Relaxed structures: Ba4CuAgAu2O8

Hydrostatic pressure was applied to Ba4CuAgAu2O8. The atoms and the lattice relaxed at each pressure.

Ba4CuAgAu2O8 (I4/mmm), at 2.5 GPa, relaxed in r2SCAN (VASP):
{"group": "I4/mmm", "cell": {"a": 5.498, "c": 18.002}, "sites": [["Ag", "2a", 0, 0, 0], ["Au", "4e", 0, 0, 0.2509], ["Ba", "8g", 0, 0.5, 0.111], ["Cu", "2b", 0, 0, 0.5], ["O", "4e", 0, 0, 0.1413], ["O", "4e", 0, 0, 0.3605], ["O", "8h", 0.2393, 0.2393, 0.5]]}

Ba4CuAgAu2O8 (I4/mmm), at 2.5 GPa, relaxed in PBEsol (VASP):
{"group": "I4/mmm", "cell": {"a": 5.464, "c": 17.823}, "sites": [["Ag", "2a", 0, 0, 0], ["Au", "4e", 0, 0, 0.251], ["Ba", "8g", 0, 0.5, 0.1102], ["Cu", "2b", 0, 0, 0.5], ["O", "4e", 0, 0, 0.1412], ["O", "4e", 0, 0, 0.3608], ["O", "8h", 0.2399, 0.2399, 0.5]]}

Ba4CuAgAu2O8 (I4/mmm), at 5 GPa, relaxed in r2SCAN (VASP):
{"group": "I4/mmm", "cell": {"a": 5.457, "c": 17.784}, "sites": [["Ag", "2a", 0, 0, 0], ["Au", "4e", 0, 0, 0.2513], ["Ba", "8g", 0, 0.5, 0.112], ["Cu", "2b", 0, 0, 0.5], ["O", "4e", 0, 0, 0.1406], ["O", "4e", 0, 0, 0.3621], ["O", "8h", 0.2396, 0.2396, 0.5]]}

Ba4CuAgAu2O8 (I4/mmm), at 5 GPa, relaxed in PBEsol (VASP):
{"group": "I4/mmm", "cell": {"a": 5.424, "c": 17.605}, "sites": [["Ag", "2a", 0, 0, 0], ["Au", "4e", 0, 0, 0.2514], ["Ba", "8g", 0, 0.5, 0.1113], ["Cu", "2b", 0, 0, 0.5], ["O", "4e", 0, 0, 0.1404], ["O", "4e", 0, 0, 0.3624], ["O", "8h", 0.2402, 0.2402, 0.5]]}

Ba4CuAgAu2O8 (I4/mmm), at 7.5 GPa, relaxed in r2SCAN (VASP):
{"group": "I4/mmm", "cell": {"a": 5.421, "c": 17.598}, "sites": [["Ag", "2a", 0, 0, 0], ["Au", "4e", 0, 0, 0.2516], ["Ba", "8g", 0, 0.5, 0.1129], ["Cu", "2b", 0, 0, 0.5], ["O", "4e", 0, 0, 0.14], ["O", "4e", 0, 0, 0.3633], ["O", "8h", 0.2398, 0.2398, 0.5]]}

Ba4CuAgAu2O8 (I4/mmm), at 7.5 GPa, relaxed in PBEsol (VASP):
{"group": "I4/mmm", "cell": {"a": 5.388, "c": 17.415}, "sites": [["Ag", "2a", 0, 0, 0], ["Au", "4e", 0, 0, 0.2517], ["Ba", "8g", 0, 0.5, 0.1122], ["Cu", "2b", 0, 0, 0.5], ["O", "4e", 0, 0, 0.1397], ["O", "4e", 0, 0, 0.3637], ["O", "8h", 0.2403, 0.2403, 0.5]]}

Ba4CuAgAu2O8 (I4/mmm), at 10 GPa, relaxed in r2SCAN (VASP):
{"group": "I4/mmm", "cell": {"a": 5.39, "c": 17.435}, "sites": [["Ag", "2a", 0, 0, 0], ["Au", "4e", 0, 0, 0.2518], ["Ba", "8g", 0, 0.5, 0.1135], ["Cu", "2b", 0, 0, 0.5], ["O", "4e", 0, 0, 0.1395], ["O", "4e", 0, 0, 0.3643], ["O", "8h", 0.24, 0.24, 0.5]]}

Ba4CuAgAu2O8 (I4/mmm), at 10 GPa, relaxed in PBEsol (VASP):
{"group": "I4/mmm", "cell": {"a": 5.357, "c": 17.247}, "sites": [["Ag", "2a", 0, 0, 0], ["Au", "4e", 0, 0, 0.2519], ["Ba", "8g", 0, 0.5, 0.113], ["Cu", "2b", 0, 0, 0.5], ["O", "4e", 0, 0, 0.1391], ["O", "4e", 0, 0, 0.3648], ["O", "8h", 0.2405, 0.2405, 0.5]]}
